Relaxed structures: In0.1875Ga0.8125N/Al0.875Ga0.125N on Al0.1875Ga0.8125N(0001)

Each layer is strained to the substrate's lattice, and an alloy is one quasirandom cell.

A superlattice of the two layers (Al22Ga20In6N48), relaxed in r2SCAN:
96
Lattice="6.334 0 0 -3.167 5.4854 0 0 0 30.9441" pbc="T T T"
N 1.572 0.816 0.55
N 4.763 0.817 0.542
N -0.001 3.746 0.61
N 3.168 3.76 0.638
Ga -1.569 4.586 1.312
Ga 1.57 4.587 1.307
In 0 1.825 1.424
In 3.169 1.811 1.385
N -1.489 4.634 3.29
N 1.49 4.635 3.287
N 3.167 1.725 3.497
N 0 1.825 3.561
Ga 1.593 0.887 4.123
Ga 4.742 0.886 4.124
Ga 0.001 3.693 4.057
In 3.167 3.699 4.1
N 0 3.668 6.037
N 1.586 0.894 6.086
N 4.748 0.894 6.086
N 3.167 3.655 6.214
Ga 0 1.833 6.694
Ga 3.167 1.81 6.748
Ga -1.566 4.563 6.757
Ga 1.566 4.563 6.757
N 0 1.838 8.662
N 3.167 1.828 8.707
N -1.575 4.56 8.693
N 1.575 4.56 8.693
Ga 1.575 0.904 9.303
Ga 4.759 0.904 9.303
Ga 0 3.657 9.343
Ga 3.167 3.667 9.336
N 1.568 0.816 11.215
N 4.766 0.816 11.215
N 0 3.741 11.291
N 3.167 3.758 11.309
In 3.167 1.809 12.041
Ga -1.571 4.585 11.97
Ga 1.57 4.585 11.97
In 0 1.822 12.097
N -1.487 4.639 13.951
N 1.487 4.639 13.951
N 3.167 1.729 14.158
N -0.001 1.831 14.234
Ga 0 3.7 14.734
Ga 1.593 0.89 14.791
Ga 4.74 0.89 14.792
In 3.167 3.704 14.758
N 0 3.673 16.726
N 1.586 0.898 16.756
N 4.748 0.897 16.761
N 3.166 3.66 16.891
Al 0.001 1.83 17.299
Al 3.166 1.811 17.345
Al -1.571 4.574 17.359
Al 1.571 4.573 17.364
N 0.002 1.831 19.195
N 3.165 1.816 19.223
N -1.572 4.576 19.229
N 1.573 4.574 19.24
Al 1.581 0.915 19.8
Al 4.753 0.92 19.796
Al -0.004 3.652 19.802
Al 3.172 3.653 19.775
N 1.58 0.914 21.685
N 4.754 0.958 21.675
N -0.038 3.634 21.674
N 3.205 3.637 21.656
Al 0.004 1.829 22.269
Al 3.163 1.831 22.256
Al -1.586 4.572 22.264
Ga 1.586 4.569 22.258
N 0.035 1.849 24.148
N 3.131 1.85 24.139
N 1.584 4.534 24.194
N -1.585 4.574 24.157
Al 1.584 0.915 24.741
Al -0.007 3.656 24.744
Al 3.173 3.655 24.744
Ga 4.748 0.924 24.757
N 1.585 0.916 26.63
N -0.003 3.657 26.624
N 3.17 3.655 26.624
N 4.749 0.919 26.695
Al 0.006 1.839 27.216
Al 3.16 1.84 27.225
Al -1.584 4.568 27.201
Al 1.584 4.56 27.205
N 0.004 1.841 29.095
N 3.163 1.842 29.108
N -1.585 4.564 29.077
N 1.585 4.559 29.08
Al 1.579 0.903 29.647
Al 4.755 0.903 29.636
Al 0 3.67 29.668
Al 3.167 3.676 29.682

A superlattice of the two layers (Al21Ga23In4N48), relaxed in r2SCAN:
96
Lattice="6.334 0 0 -3.167 5.4854 0 0 0 30.9441" pbc="T T T"
N 3.168 1.72 0.642
N -1.49 4.626 0.643
N 0 1.827 0.704
N 1.494 4.625 0.704
Ga 1.592 0.911 1.363
Ga 4.743 0.919 1.378
In 3.179 3.649 1.412
Ga -0.007 3.661 1.371
N -0.005 3.659 3.345
N 1.586 0.915 3.35
N 4.745 0.919 3.359
N 3.166 3.657 3.523
Ga 0 1.833 4.005
Ga -1.568 4.58 4.043
Ga 1.563 4.578 4.038
Ga 3.164 1.815 4.058
N -0.001 1.84 5.976
N 3.165 1.831 6.018
N -1.576 4.57 5.992
N 1.573 4.569 5.989
Ga 1.575 0.907 6.623
Ga 4.756 0.907 6.62
Ga 3.165 3.675 6.642
Ga -0.001 3.666 6.651
N 1.57 0.821 8.54
N 4.762 0.82 8.538
N -0.001 3.748 8.607
N 3.166 3.763 8.624
Ga -1.573 4.588 9.299
Ga 1.571 4.588 9.299
In -0.002 1.829 9.42
In 3.166 1.819 9.377
N -1.492 4.636 11.291
N 1.491 4.637 11.291
N 3.167 1.733 11.5
N -0.001 1.831 11.565
Ga 1.592 0.891 12.128
Ga 4.741 0.891 12.13
Ga 0 3.698 12.07
In 3.166 3.704 12.125
N 1.584 0.896 14.097
N 4.749 0.895 14.101
N 0 3.67 14.065
N 3.166 3.658 14.251
Ga 0.001 1.83 14.727
Ga 3.165 1.803 14.773
Ga -1.565 4.573 14.794
Ga 1.564 4.572 14.8
N 0.002 1.828 16.71
N 3.165 1.814 16.738
N -1.573 4.573 16.746
N 1.574 4.571 16.758
Al 1.582 0.913 17.31
Al 4.753 0.918 17.306
Al -0.004 3.649 17.311
Al 3.172 3.65 17.29
N 1.581 0.912 19.206
N 4.754 0.955 19.195
N -0.038 3.631 19.193
N 3.205 3.634 19.18
Al 0.004 1.827 19.795
Al 3.164 1.829 19.784
Al -1.585 4.568 19.792
Ga 1.586 4.565 19.789
N 0.036 1.848 21.683
N 3.132 1.848 21.676
N 1.584 4.53 21.734
N -1.584 4.569 21.694
Al 1.585 0.912 22.281
Ga 4.749 0.92 22.299
Al -0.006 3.654 22.291
Al 3.174 3.652 22.291
N 1.586 0.912 24.175
N 4.75 0.914 24.245
N -0.002 3.655 24.184
N 3.17 3.653 24.183
Al 0.009 1.83 24.77
Al 3.16 1.831 24.778
Al -1.584 4.571 24.766
Al 1.585 4.561 24.775
N 0.007 1.828 26.651
N 3.162 1.829 26.664
N -1.584 4.573 26.657
N 1.586 4.565 26.667
Al 1.58 0.915 27.243
Al 4.756 0.918 27.225
Al -0.002 3.65 27.233
Al 3.171 3.655 27.25
N 1.577 0.917 29.132
N 4.759 0.959 29.109
N -0.034 3.628 29.115
N 3.204 3.637 29.144
Al 0.001 1.827 29.732
Al 3.168 1.81 29.71
Al -1.567 4.58 29.713
Ga 1.569 4.581 29.718
